Relaxed point defects in CuHg2InSe4 (Cm)

Each is one defect in a periodic cell, named by the atoms that it adds and removes. Nearby atoms may have rearranged, and its site needn't be the most stable one. Unless it was free, the lattice is the bulk crystal's, which may come from another functional.

One Se vacancy (Cu6Hg12In6Se23, charge +2), relaxed in r2SCAN+rVV10:
47
Lattice="4.4582 -6.2945 6.46 4.4582 6.2945 6.46 -11.2025 -6.2945 6.376" pbc="T T T"
In -1.594 -2.103 3.063
Se -1.568 -4.21 4.678
Se -1.652 -0.003 4.681
Se -5.369 -4.167 5.162
Se 2.394 -2.094 5.301
Se 2.388 2.106 5.297
Hg 0.866 0.005 5.582
Hg 0.891 -4.188 5.737
Cu -11.076 -6.301 6.405
Cu -3.301 -4.231 6.374
Cu 4.439 -2.121 6.542
Cu 4.436 2.116 6.53
Cu -2.955 -0.003 6.717
Se -3.207 -6.3 7.593
Se -3.315 -2.143 7.565
Se 4.567 0.001 7.648
Se 4.683 -4.212 7.677
Se 4.685 4.2 7.677
Se -7.329 -6.29 8.281
Se 0.47 0.006 8.287
Se 0.496 -4.074 8.434
Hg -0.788 -6.299 8.548
Hg -1.191 -1.957 9.032
Hg -1.177 1.989 9.04
Hg -8.814 -8.445 9.093
Hg -8.817 -4.133 9.091
In -5.028 -6.314 9.448
In 2.859 -4.203 9.518
In -5.122 -2.083 9.453
In 2.745 -0.005 9.508
Se -5.095 -8.41 11.091
Se -5.098 -4.205 11.082
Se 2.889 -2.093 11.132
Se -4.91 -0.012 11.105
Se -0.903 -2.159 11.611
Se 6.905 0.009 11.848
Hg -2.389 -0.022 12.101
Hg -2.807 -8.891 12.235
Hg -2.81 -3.721 12.218
Hg 5.35 -2.088 12.165
Cu 1.158 -2.069 12.835
Se 1.156 -4.157 14.029
Se -2.948 -4.342 14.749
Se -2.959 -8.234 14.75
Se 4.97 -2.217 14.873
Hg -4.711 -6.272 15.708
In -0.652 -4.237 15.916

One Se vacancy (Cu6Hg12In6Se23, charge -2), loosely relaxed in r2SCAN+rVV10:
47
Lattice="4.4582 -6.2945 6.46 4.4582 6.2945 6.46 -11.2025 -6.2945 6.376" pbc="T T T"
In -1.661 -2.105 2.935
Se -1.663 -4.173 4.615
Se -1.61 -0.003 4.612
Se 2.424 -2.086 5.09
Se 2.415 2.061 5.072
Se -5.588 -4.352 5.461
Hg 0.841 -4.13 5.589
Hg 0.913 -0.013 5.718
Cu -3.399 -4.167 6.431
Cu -3.304 0.007 6.47
Hg -6.921 -6.312 7.01
Se -2.901 -6.284 7.497
Se 4.598 -4.172 7.547
Se 4.587 4.177 7.535
Se 4.634 0.005 7.613
Se -3.22 -2.096 7.673
Se 0.449 -4.075 8.318
Se 0.425 -0.003 8.361
Hg -8.766 -7.753 8.823
Hg -8.766 -4.9 8.809
In -5.066 -6.284 9.101
Hg -0.918 -6.294 9.158
Hg -1.17 -2.058 9.337
Hg -1.155 2.052 9.345
In 2.8 -4.199 9.397
In 2.778 -0.003 9.444
In -5.113 -2.063 9.521
Se -4.934 -8.327 11.017
Se -4.922 -4.246 11.018
Se 2.804 -2.123 11.074
Se -4.841 0.005 11.144
Se 6.765 -0.004 11.731
Se -0.961 -6.296 11.755
Se -1.098 -1.933 11.916
Hg 5.311 -2.186 12.049
Hg -2.514 -8.405 12.182
Hg -2.489 -4.168 12.168
Cu -6.708 -8.376 12.718
Cu -6.714 -4.21 12.702
Cu 1.093 -2.113 12.904
Se 1.25 -4.189 14.136
Se -2.988 -4.033 14.848
Se 4.905 -2.221 14.774
Se -3.003 -8.575 14.857
Hg -4.371 -6.3 15.495
In -0.641 -4.219 15.983
Cu -2.264 -6.284 19.181

One Se vacancy (Cu6Hg12In6Se23, charge -1, atomic moments summing to 0.7 μB), relaxed in r2SCAN+rVV10:
47
Lattice="4.4582 -6.2945 6.46 4.4582 6.2945 6.46 -11.2025 -6.2945 6.376" pbc="T T T"
In -1.663 -2.092 2.951
Se -1.661 -4.174 4.624
Se -1.602 -0.002 4.633
Se 2.455 -2.064 5.087
Se 2.45 2.063 5.064
Se -5.585 -4.351 5.47
Hg 0.843 -4.089 5.58
Hg 0.918 0.002 5.709
Cu -3.386 -4.176 6.423
Cu -3.307 0.004 6.473
Hg -7.008 -6.306 6.909
Se -3.03 -6.293 7.546
Se 4.632 -4.217 7.569
Se 4.622 0.01 7.616
Se 4.625 4.219 7.566
Se -3.207 -2.101 7.669
Se 0.444 -4.08 8.314
Se 0.435 -0.001 8.353
Hg -8.68 -7.815 8.815
Hg -8.671 -4.819 8.797
Hg -0.924 -6.296 9.107
In -5.102 -6.299 9.218
Hg -1.16 -2.03 9.333
Hg -1.152 2.027 9.339
In 2.798 -4.213 9.409
In -5.094 -2.062 9.508
In 2.778 -0.004 9.457
Se -4.945 -8.351 11.032
Se -4.938 -4.239 11.024
Se 2.795 -2.126 11.08
Se -4.863 -0.002 11.144
Se -0.938 -6.293 11.718
Se 6.72 -0.004 11.733
Se -1.122 -1.937 11.925
Hg 5.296 -2.215 12.036
Hg -2.48 -4.195 12.146
Hg -2.483 -8.386 12.162
Cu -6.707 -8.402 12.772
Cu -6.713 -4.174 12.752
Cu 1.076 -2.114 12.886
Se 1.259 -4.189 14.131
Se -2.986 -8.537 14.836
Se -2.972 -4.063 14.829
Se 4.904 -2.218 14.77
Hg -4.397 -6.294 15.505
In -0.626 -4.235 15.97
Cu -2.325 -6.292 19.143

One Se vacancy (Cu6Hg12In6Se23, charge -3, atomic moments summing to 0.7 μB), relaxed in r2SCAN+rVV10:
47
Lattice="4.4582 -6.2945 6.46 4.4582 6.2945 6.46 -11.2025 -6.2945 6.376" pbc="T T T"
In -1.665 -2.093 2.947
Se -1.648 -4.172 4.619
Se -1.602 0.002 4.633
Se 2.431 -2.085 5.095
Se 2.413 2.078 5.098
Se -5.519 -4.34 5.432
Hg 0.866 -4.127 5.599
Hg 0.93 -0.01 5.726
Cu -3.35 -4.172 6.444
Cu -3.31 0.005 6.47
Hg -7.008 -6.326 6.82
Se -2.961 -6.293 7.528
Se 4.602 -4.169 7.568
Se 4.635 0.007 7.611
Se 4.587 4.187 7.559
Se -3.216 -2.093 7.677
Se 0.456 -4.135 8.315
Se 0.435 -0.005 8.365
Hg -8.74 -7.72 8.823
Hg -8.752 -4.933 8.836
In -5.239 -6.284 9.087
Hg -1.007 -6.294 9.214
Hg -1.148 -2.103 9.311
Hg -1.139 2.083 9.327
In 2.8 -4.204 9.408
In -5.119 -2.067 9.524
In 2.788 -0.004 9.451
Se -4.921 -8.348 11.03
Se -4.927 -4.221 11.03
Se 2.815 -2.123 11.079
Se -4.844 0.005 11.125
Se 6.786 0 11.713
Se -0.984 -6.292 11.809
Se -1.027 -1.968 11.874
Hg -2.511 -4.127 12.14
Hg 5.325 -2.173 12.069
Hg -2.508 -8.448 12.166
Cu -6.705 -8.382 12.713
Cu -6.716 -4.191 12.707
Cu 1.13 -2.126 12.913
Se 1.253 -4.199 14.147
Se -2.99 -4.015 14.837
Se 4.904 -2.169 14.783
Se -3.009 -8.589 14.853
Hg -4.359 -6.297 15.477
In -0.651 -4.215 15.991
Cu -2.256 -6.279 19.19

One Hg vacancy (Cu6Hg11In6Se24, charge -2), relaxed in r2SCAN+rVV10:
47
Lattice="4.4582 -6.2945 6.46 4.4582 6.2945 6.46 -11.2025 -6.2945 6.376" pbc="T T T"
In -1.695 -2.015 3.097
Se -1.588 -4.225 4.636
Se -1.403 -0.002 4.74
Se -5.425 -4.191 5.199
Se 2.176 -1.85 5.464
Se 2.191 1.837 5.464
Hg 0.988 -4.121 5.659
Cu -3.249 0.011 6.325
Cu -11.156 -6.297 6.44
Cu -3.323 -4.171 6.42
Cu 4.322 -2.122 6.425
Cu 4.34 2.117 6.42
Se -3.21 -6.295 7.626
Se -3.145 -2.07 7.625
Se 4.682 -0.003 7.647
Se 4.635 -4.181 7.702
Se 4.636 4.173 7.699
Se 0.603 0.001 7.926
Se -7.409 -6.295 8.303
Se 0.447 -4.218 8.363
Hg -0.856 -1.882 9.054
Hg -0.857 1.886 9.054
Hg -1.075 -6.298 9.193
Hg -8.98 -8.364 9.308
Hg -8.979 -4.22 9.309
In -5.093 -6.303 9.427
In -5.029 -2.107 9.408
In 2.728 0 9.405
In 2.757 -4.292 9.553
Se -5.053 -8.404 11.087
Se -5.043 -4.196 11.081
Se 2.861 -2.075 11.088
Se -4.988 -0.006 11.07
Se -0.974 -2.108 11.655
Se -1.009 -6.299 11.788
Se 6.867 -0.022 11.767
Hg -2.564 -8.421 12.064
Hg -2.559 -4.181 12.067
Hg 5.411 -2.21 12.116
Hg -2.498 -0.001 12.109
Cu 1.125 -2.115 12.873
Se 1.313 -4.209 14.088
Se -2.909 -8.47 14.771
Se -2.912 -4.125 14.773
Se 4.912 -2.078 14.825
Hg -4.395 -6.297 15.542
In -0.573 -4.203 15.87

One Hg vacancy (Cu6Hg11In6Se24, charge -1, atomic moments summing to 0.8 μB), relaxed in r2SCAN+rVV10:
47
Lattice="4.4582 -6.2945 6.46 4.4582 6.2945 6.46 -11.2025 -6.2945 6.376" pbc="T T T"
Cu -0.004 0.002 0.064
In -1.711 -2.009 3.101
Se -1.603 -4.221 4.633
Se -1.392 -0.004 4.74
Se -5.42 -4.196 5.189
Se 2.204 -1.899 5.459
Se 2.205 1.881 5.461
Hg 0.911 -4.143 5.701
Cu -3.244 0.011 6.325
Cu -3.33 -4.168 6.421
Cu 4.334 -2.094 6.434
Cu 4.336 2.092 6.434
Se -3.219 -6.296 7.616
Se -3.148 -2.068 7.623
Se 4.634 -4.175 7.703
Se 4.715 -0.003 7.677
Se 4.635 4.173 7.7
Se 0.616 -0.001 7.908
Se -7.419 -6.297 8.299
Se 0.435 -4.219 8.377
Hg -0.865 -1.867 9.047
Hg -0.868 1.866 9.046
Hg -1.112 -6.299 9.2
Hg -8.947 -8.369 9.294
Hg -8.944 -4.221 9.297
In -5.098 -6.301 9.421
In -5.024 -2.102 9.416
In 2.718 -0.004 9.411
In 2.744 -4.298 9.561
Se -5.033 -8.4 11.073
Se -5.031 -4.2 11.074
Se 2.856 -2.081 11.089
Se -4.99 -0.006 11.08
Se -0.971 -2.107 11.645
Se -1 -6.3 11.787
Se 6.851 -0.009 11.762
Hg -2.547 -8.424 12.05
Hg -2.547 -4.181 12.05
Hg -2.49 -0.003 12.101
Hg 5.362 -2.173 12.159
Cu 1.12 -2.119 12.866
Se 1.31 -4.21 14.085
Se -2.902 -8.478 14.763
Se -2.902 -4.116 14.763
Se 4.897 -2.08 14.837
Hg -4.31 -6.295 15.53
In -0.568 -4.209 15.876

One In vacancy (Cu6Hg12In5Se24, charge -3), relaxed in r2SCAN+rVV10:
47
Lattice="4.4582 -6.2945 6.46 4.4582 6.2945 6.46 -11.2025 -6.2945 6.376" pbc="T T T"
In -1.668 -2.103 3.001
Se -1.635 -4.193 4.652
Se -1.616 -0.005 4.675
Se 2.402 2.117 5.246
Se -5.447 -4.182 5.28
Se 2.417 -2.115 5.253
Hg 0.899 -0.003 5.634
Hg 0.836 -4.153 5.697
Cu -3.328 -4.238 6.466
Se -3.357 -6.296 7.606
Se -3.209 -2.1 7.634
Se 4.653 0.008 7.638
Se 4.676 -4.205 7.679
Se 4.673 4.204 7.673
Se 0.477 -0.002 8.331
Se 0.453 -4.259 8.373
Se -6.971 -6.293 8.5
Hg -8.705 -8.176 8.967
Hg -8.701 -4.411 8.962
Hg -1.4 -6.303 9.172
Hg -1.076 -2.127 9.166
Hg -1.075 2.125 9.161
In 2.79 -4.206 9.462
In -5.056 -2.186 9.525
In 2.802 -0.006 9.466
Se -5.033 -8.301 10.99
Se -5.033 -4.297 10.984
Se 2.822 -2.111 11.109
Se -4.956 -0.005 11.088
Se -1.025 -6.296 11.738
Se -0.992 -2.111 11.744
Se 6.81 0.002 11.766
Hg -2.664 -8.429 11.993
Hg -2.663 -4.168 11.988
Hg 5.291 -2.135 12.146
Hg -2.553 0.004 12.361
Cu -6.64 -8.418 12.788
Cu -6.654 -4.163 12.77
Cu -6.725 0.003 12.828
Cu 1.072 -6.296 12.896
Cu 1.127 -2.058 12.92
Se 1.25 -4.198 14.092
Se -2.884 -8.389 14.749
Se -2.877 -4.194 14.747
Se 4.914 -2.038 14.826
Hg -4.379 -6.285 15.538
In -0.593 -4.12 15.989

One In vacancy (Cu6Hg12In5Se24, charge -2, atomic moments summing to 0.8 μB), relaxed in r2SCAN+rVV10:
47
Lattice="4.4582 -6.2945 6.46 4.4582 6.2945 6.46 -11.2025 -6.2945 6.376" pbc="T T T"
In -1.668 -2.094 3.002
Se -1.621 -4.191 4.639
Se -1.609 -0.004 4.681
Se 2.408 2.117 5.243
Se -5.473 -4.185 5.271
Se 2.419 -2.12 5.253
Hg 0.915 -0.004 5.619
Hg 0.846 -4.156 5.699
Cu -3.374 -4.241 6.424
Se -3.366 -6.292 7.618
Se -3.194 -2.115 7.641
Se 4.649 0.008 7.636
Se 4.671 -4.209 7.671
Se 4.67 4.203 7.668
Se 0.483 -0.002 8.319
Se 0.451 -4.265 8.375
Se -6.975 -6.297 8.52
Hg -8.718 -8.179 8.969
Hg -8.713 -4.412 8.96
Hg -1.026 -2.12 9.149
Hg -1.024 2.12 9.146
Hg -1.38 -6.294 9.166
In 2.791 -4.215 9.462
In -5.062 -2.182 9.529
In 2.803 -0.005 9.465
Se -5.034 -8.301 10.991
Se -5.028 -4.296 10.985
Se 2.841 -2.112 11.097
Se -4.944 -0.005 11.084
Se -1.022 -6.298 11.742
Se -1.007 -2.111 11.733
Se 6.815 0.002 11.767
Hg -2.686 -8.415 12.026
Hg -2.68 -4.178 12.023
Hg 5.307 -2.138 12.156
Hg -2.573 -0.002 12.396
Cu -6.638 -8.421 12.785
Cu -6.647 -4.163 12.765
Cu -6.716 -0.002 12.816
Cu 1.051 -6.292 12.904
Cu 1.094 -2.046 12.885
Se 1.265 -4.179 14.1
Se -2.885 -8.389 14.758
Se -2.881 -4.197 14.756
Se 4.909 -2.029 14.834
Hg -4.398 -6.289 15.546
In -0.601 -4.123 15.993

One interstitial Se atom (Cu6Hg12In6Se25, charge -2), loosely relaxed in r2SCAN+rVV10:
49
Lattice="4.4582 -6.2945 6.46 4.4582 6.2945 6.46 -11.2025 -6.2945 6.376" pbc="T T T"
In -2.165 -2.309 3.305
Se -1.755 -0.052 4.748
Se -1.376 -4.482 4.807
Se -4.354 -3.062 4.808
Se 2.358 1.986 5.24
Se 2.317 -2.104 5.444
Se -7.686 -4.151 5.454
Hg 1.054 -4.384 5.707
Hg 0.716 -0.042 5.679
Cu -3.3 -4.378 6.416
Cu 4.403 -2.174 6.598
Cu -3.464 -0.067 6.559
Cu 4.341 2.093 6.604
Cu 4.536 6.053 6.602
Se -3.304 -6.33 7.725
Se 4.619 -4.321 7.679
Se -3.214 -2.172 7.75
Se 4.631 -0.048 7.71
Se 4.374 4.074 7.962
Se -7.485 -6.479 8.166
Se 0.474 -4.14 8.356
Se 0.492 0.124 8.406
Hg -8.78 -4.301 8.984
Hg -1.021 -6.281 9.133
Hg -1.023 -1.979 9.109
Hg -9.046 -8.447 9.224
Hg -1.084 2.302 9.205
In -5.283 -6.283 9.458
In 2.773 -4.326 9.498
In -5.181 -2.166 9.489
In 2.805 -0.111 9.535
Se -5.244 -8.184 11.129
Se 2.819 -2.222 11.124
Se -5.15 -4.227 11.154
Se -5.023 -0.32 11.189
Se -1.021 -5.904 11.74
Se -0.818 -2.171 11.734
Se 7.03 -0.115 11.692
Hg 5.383 -2.118 11.787
Hg -1.883 0.069 11.915
Hg -2.419 -7.997 11.996
Hg -2.771 -3.953 12.239
Cu 1.195 -2.18 13.041
Se 1.237 -4.263 14.23
Se 4.873 -1.895 14.427
Se -2.96 -8.377 14.72
Se -2.766 -4.103 14.919
Hg -4.349 -6.173 15.476
In -0.454 -4.274 16.289

One interstitial Se atom (Cu6Hg12In6Se25, charge -1, atomic moments summing to 0.8 μB), loosely relaxed in r2SCAN+rVV10:
49
Lattice="4.4582 -6.2945 6.46 4.4582 6.2945 6.46 -11.2025 -6.2945 6.376" pbc="T T T"
In -2.102 -2.253 3.251
Se -1.433 -4.418 4.76
Se -1.755 -0.054 4.758
Se -4.405 -3.147 4.871
Se 2.371 1.995 5.22
Se -7.735 -4.227 5.444
Se 2.346 -2.086 5.416
Hg 0.733 -0.027 5.64
Hg 1.018 -4.309 5.738
Cu -3.257 -4.396 6.441
Cu 4.443 -2.149 6.559
Cu -3.455 -0.071 6.578
Cu 4.347 2.085 6.596
Cu 4.452 6.111 6.586
Se -3.277 -6.349 7.748
Se 4.601 -4.287 7.685
Se 4.633 -0.037 7.716
Se -3.203 -2.17 7.763
Se 4.382 4.098 7.905
Se -7.466 -6.48 8.186
Se 0.467 -4.154 8.37
Se 0.5 0.092 8.369
Hg -8.78 -4.297 8.963
Hg -1.009 -1.988 9.116
Hg -9.07 -8.445 9.202
Hg -1.01 -6.285 9.161
Hg -1.053 2.216 9.199
In -5.269 -6.237 9.465
In 2.769 -4.308 9.517
In -5.153 -2.133 9.505
In 2.795 -0.117 9.524
Se 2.816 -2.203 11.144
Se -5.145 -8.139 11.152
Se -5.145 -4.189 11.158
Se -5.12 -0.239 11.185
Se -0.815 -2.207 11.734
Se 6.94 -0.08 11.685
Se -1.013 -5.954 11.764
Hg 5.374 -2.151 11.837
Hg -1.919 0.003 11.933
Hg -2.338 -8.111 12.004
Hg -2.762 -3.998 12.229
Cu 1.193 -2.186 13.048
Se 1.248 -4.265 14.236
Se 4.862 -1.942 14.482
Se -2.928 -8.381 14.711
Se -2.797 -4.091 14.905
Hg -4.331 -6.199 15.459
In -0.493 -4.207 16.237

One interstitial Hg atom (Cu6Hg13In6Se24, charge +2), relaxed in r2SCAN+rVV10:
49
Lattice="4.4582 -6.2945 6.46 4.4582 6.2945 6.46 -11.2025 -6.2945 6.376" pbc="T T T"
In -1.703 -2.127 2.99
Se -1.638 -4.243 4.598
Se -1.676 -0.007 4.608
Se 2.458 -2.194 5.291
Se -5.395 -4.188 5.354
Se 2.145 1.976 5.454
Hg 0.646 -0.424 5.692
Hg 0.687 -4.052 5.792
Cu -3.262 -4.219 6.442
Cu -3.294 -0.002 6.466
Se -2.939 -2.112 7.538
Se -3.144 -6.305 7.629
Se 4.641 -4.307 7.556
Se 4.682 -0.012 7.561
Se 4.711 4.146 7.736
Se -7.339 -6.222 8.283
Se 0.506 0.128 8.293
Se 0.419 -4.242 8.396
Hg -8.72 -8.347 9.079
Hg -9.145 -4.489 9.239
Hg -0.859 -1.972 9.189
Hg -1.068 2.175 9.237
Hg -1.128 -6.324 9.283
In -4.795 -2.086 9.278
In -5.026 -6.313 9.419
In 2.791 -4.231 9.384
In 2.834 -0.024 9.391
Se -4.896 -4.186 11.009
Se 2.748 -2.124 11.017
Se -4.911 -0.026 11.019
Se -5.002 -8.411 11.069
Hg -7.431 -2.23 11.118
Se 6.706 0.063 11.67
Se -0.942 -2.094 11.757
Se -0.975 -6.355 11.859
Hg -2.552 -8.442 11.993
Hg -2.451 -4.203 12.019
Hg -2.48 -0.008 12.063
Hg 5.086 -2.023 12.161
Cu -6.747 -4.213 12.736
Cu -6.79 -0.152 12.717
Cu -6.67 -8.445 12.875
Cu 1.146 -2.105 12.931
Se 1.346 -4.201 14.075
Se -2.814 -4.14 14.701
Se 4.903 -2.051 14.804
Se -2.818 -8.445 14.898
Hg -4.372 -6.148 15.393
In -0.522 -4.206 15.873

One interstitial Hg atom (Cu6Hg13In6Se24, charge +1, atomic moments summing to 0.7 μB), relaxed in r2SCAN+rVV10:
49
Lattice="4.4582 -6.2945 6.46 4.4582 6.2945 6.46 -11.2025 -6.2945 6.376" pbc="T T T"
In -1.711 -2.13 2.996
Se -1.71 -4.24 4.605
Se -1.713 -0.012 4.601
Se -5.415 -4.17 5.293
Se 2.436 -2.152 5.378
Se 2.2 1.925 5.404
Hg 0.656 -0.291 5.628
Hg 0.659 -4.044 5.674
Cu -3.323 -4.206 6.463
Cu -3.324 -0.014 6.465
Se -3.135 -6.315 7.595
Se 4.69 -4.251 7.625
Se -3.025 -2.11 7.58
Se 4.704 0.009 7.633
Se 4.74 4.169 7.811
Se -7.329 -6.294 8.254
Se 0.447 -4.204 8.341
Se 0.476 0.029 8.304
Hg -8.706 -8.398 9.175
Hg -1.064 -6.292 9.191
Hg -8.917 -4.334 9.164
Hg -0.948 -2.05 9.23
Hg -1.036 2.12 9.172
In -4.916 -2.124 9.309
In -5.011 -6.339 9.383
In 2.79 -4.222 9.396
In 2.804 -0.032 9.399
Se -5.038 -8.416 11.037
Se -4.907 -4.248 11.009
Se 2.792 -2.124 11.034
Se -4.924 0.002 11.005
Hg -7.304 -2.153 11.213
Se -0.962 -6.358 11.769
Se -0.973 -2.103 11.797
Se 6.691 0.104 11.8
Hg -2.586 -8.414 11.982
Hg -2.467 -4.241 12.02
Hg -2.489 0.026 12.02
Hg 5.189 -2.112 12.114
Cu -6.74 -4.209 12.807
Cu -6.748 -0.056 12.812
Cu -6.664 -8.407 12.917
Cu 1.153 -2.108 12.894
Se 1.335 -4.201 14.05
Se -2.872 -8.443 14.718
Se -2.855 -4.207 14.708
Se 4.91 -2.081 14.771
Hg -4.37 -6.237 15.547
In -0.54 -4.2 15.839

One interstitial In atom (Cu6Hg12In7Se24, charge +3), loosely relaxed in r2SCAN+rVV10:
49
Lattice="4.4582 -6.2945 6.46 4.4582 6.2945 6.46 -11.2025 -6.2945 6.376" pbc="T T T"
In -1.713 -2.128 2.989
Se -1.652 -4.256 4.585
Se -1.67 -0.004 4.597
Se 2.442 -2.184 5.277
Se -5.422 -4.16 5.394
Se 2.213 2.043 5.392
Hg 0.633 -0.413 5.708
Hg 0.644 -3.991 5.776
Cu -3.264 -4.216 6.438
Cu -3.296 0.011 6.443
Se -2.906 -2.101 7.498
Se -3.151 -6.3 7.622
Se 4.648 -4.286 7.561
Se 4.674 -0.022 7.553
Se 4.72 4.159 7.734
Se -7.335 -6.266 8.242
Se 0.501 0.157 8.282
Se 0.437 -4.291 8.366
Hg -8.643 -8.399 9.065
Hg -0.797 -2.007 9.134
Hg -9.079 -4.496 9.161
Hg -1.157 -6.334 9.297
In -4.716 -2.092 9.262
Hg -1.128 2.157 9.279
In -5.034 -6.315 9.41
In 2.795 -4.234 9.381
In 2.822 -0.032 9.374
Se -4.916 -4.166 11.006
Se 2.729 -2.125 11.005
Se -4.904 -0.043 11.004
Se -5.019 -8.411 11.062
In -7.431 -2.174 11.226
Se -0.92 -2.094 11.711
Se 6.723 -0.007 11.721
Se -0.996 -6.334 11.873
Hg -2.568 -8.406 11.963
Hg -2.459 -4.159 12.006
Hg -2.45 -0.02 12.021
Hg 5.003 -2.07 12.233
Cu -6.72 -0.095 12.741
Cu -6.714 -4.207 12.769
Cu -6.691 -8.448 12.851
Cu 1.141 -2.103 12.934
Se 1.331 -4.201 14.073
Se -2.836 -4.214 14.686
Se 4.877 -2.075 14.843
Se -2.81 -8.456 15.072
Hg -4.445 -6.152 15.448
In -0.545 -4.203 15.862

One interstitial In atom (Cu6Hg12In7Se24, charge +1), relaxed in r2SCAN+rVV10:
49
Lattice="4.4582 -6.2945 6.46 4.4582 6.2945 6.46 -11.2025 -6.2945 6.376" pbc="T T T"
Cu 0.048 0.041 0.072
In -1.717 -2.106 3.001
Se -1.731 -4.215 4.612
Se -1.726 0.002 4.614
Se -5.44 -4.142 5.274
Se 2.418 -2.109 5.391
Se 2.261 1.951 5.421
Hg 0.652 -4.004 5.615
Hg 0.659 -0.214 5.618
Cu -3.362 -4.186 6.465
Cu -3.362 -0.007 6.462
Se -3.144 -6.293 7.587
Se -3.053 -2.096 7.593
Se 4.72 -4.189 7.704
Se 4.719 -0.013 7.698
Se 4.754 4.197 7.824
Se -7.33 -6.276 8.238
Se 0.469 -4.187 8.313
Se 0.466 -0.001 8.312
Hg -8.649 -8.387 9.19
Hg -1.053 -6.256 9.16
Hg -8.814 -4.256 9.171
Hg -0.97 -2.092 9.244
Hg -1.052 2.078 9.156
In -4.955 -2.109 9.308
In -5.013 -6.327 9.376
In 2.785 -4.195 9.429
In 2.784 -0.022 9.425
Se -5.073 -8.401 11.02
Se -4.94 -4.247 11.012
Se -4.943 0.032 11.01
Se 2.794 -2.105 11.074
In -7.298 -2.104 11.3
Se -0.986 -6.34 11.738
Se -0.989 -2.094 11.815
Hg -2.622 -8.389 11.941
Se 6.719 0.135 11.876
Hg -2.494 -4.228 12.01
Hg -2.494 0.044 11.994
Hg 5.194 -2.106 12.149
Cu -6.676 -8.396 12.926
Cu -6.689 -4.236 12.901
Cu 1.137 -2.096 12.91
Se 1.315 -4.196 14.045
Se -2.888 -8.396 14.662
Se -2.875 -4.216 14.707
Se 4.895 -2.091 14.792
Hg -4.357 -6.247 15.625
In -0.553 -4.182 15.835

One interstitial In atom (Cu6Hg12In7Se24, charge +2, atomic moments summing to 0.7 μB), relaxed in r2SCAN+rVV10:
49
Lattice="4.4582 -6.2945 6.46 4.4582 6.2945 6.46 -11.2025 -6.2945 6.376" pbc="T T T"
In -1.715 -2.128 3
Se -1.687 -4.249 4.598
Se -1.692 -0.003 4.599
Se -5.438 -4.165 5.335
Se 2.436 -2.148 5.336
Se 2.228 1.99 5.383
Hg 0.66 -4.01 5.692
Hg 0.659 -0.308 5.651
Cu -3.316 -4.223 6.44
Cu -3.323 -0.003 6.444
Se -2.95 -2.113 7.515
Se -3.144 -6.311 7.606
Se 4.681 -4.243 7.612
Se 4.695 -0.011 7.617
Se 4.729 4.16 7.781
Se -7.322 -6.307 8.235
Se 0.455 -4.254 8.333
Se 0.486 0.087 8.292
Hg -8.677 -8.414 9.13
Hg -8.948 -4.415 9.134
Hg -1.106 -6.306 9.235
Hg -0.861 -2.049 9.178
Hg -1.087 2.132 9.218
In -4.798 -2.123 9.25
In -5.017 -6.338 9.395
In 2.793 -4.221 9.395
In 2.805 -0.035 9.395
Se -4.932 -4.207 10.999
Se 2.759 -2.124 11.035
Se -4.939 -0.04 10.996
Se -5.032 -8.419 11.05
In -7.357 -2.146 11.22
Se -0.991 -6.347 11.81
Se -0.951 -2.097 11.751
Se 6.718 0.055 11.795
Hg -2.598 -8.407 12.034
Hg -2.47 -4.197 11.995
Hg -2.486 0.002 12
Hg 5.1 -2.101 12.181
Cu -6.724 -4.219 12.816
Cu -6.724 -0.055 12.828
Cu -6.678 -8.414 12.889
Cu 1.139 -2.111 12.923
Se 1.324 -4.208 14.06
Se -2.848 -4.214 14.686
Se 4.892 -2.084 14.811
Se -2.84 -8.441 14.872
Hg -4.413 -6.172 15.53
In -0.547 -4.206 15.85

Se in place of one Cu atom (Cu5Hg12In6Se25, charge +1), relaxed in r2SCAN+rVV10:
48
Lattice="4.4582 -6.2945 6.46 4.4582 6.2945 6.46 -11.2025 -6.2945 6.376" pbc="T T T"
In -1.753 -2.164 3.142
Se -1.57 -0.008 4.693
Se -1.581 -4.264 4.753
Se 2.445 -2.089 5.184
Se 2.448 2.07 5.175
Se -5.468 -4.187 5.288
Hg 0.913 -0.01 5.643
Hg 0.831 -4.011 5.862
Cu -3.358 -4.218 6.41
Cu -3.279 0.002 6.463
Se 3.979 -6.293 7.183
Se -3.256 -6.289 7.606
Se -3.072 -2.124 7.554
Se 4.487 -3.702 7.708
Se 4.488 3.718 7.724
Se 4.89 0.014 7.863
Se -7.485 -6.293 8.142
Se 0.596 0.009 8.321
Se 0.424 -4.232 8.452
Hg -8.972 -8.353 8.972
Hg -8.979 -4.231 8.959
Hg -1.239 -6.286 9.214
Hg -0.999 -2.02 9.167
Hg -1.004 2.041 9.166
In -5.181 -6.292 9.343
In -4.961 -2.092 9.309
In 2.884 -0.012 9.509
In 2.722 -4.16 9.591
Se -4.998 0 10.88
Se -4.998 -8.375 10.969
Se -4.991 -4.206 10.972
Se 2.886 -2.05 11.21
Se -0.994 -2.096 11.75
Se -0.933 -6.29 11.775
Hg -2.576 -0.001 11.862
Se 6.793 -0.001 11.897
Hg -2.551 -8.346 11.954
Hg -2.542 -4.228 11.963
Hg 5.3 -2.3 12.314
Cu -6.675 -8.036 12.722
Cu -6.669 -4.518 12.719
Cu 1.118 -2.069 12.878
Se 1.381 -4.169 14.016
Se -2.844 -8.487 14.672
Se -2.85 -4.103 14.678
Se 4.879 -2.052 14.902
Hg -3.891 -6.299 15.63
In -0.508 -4.201 15.77
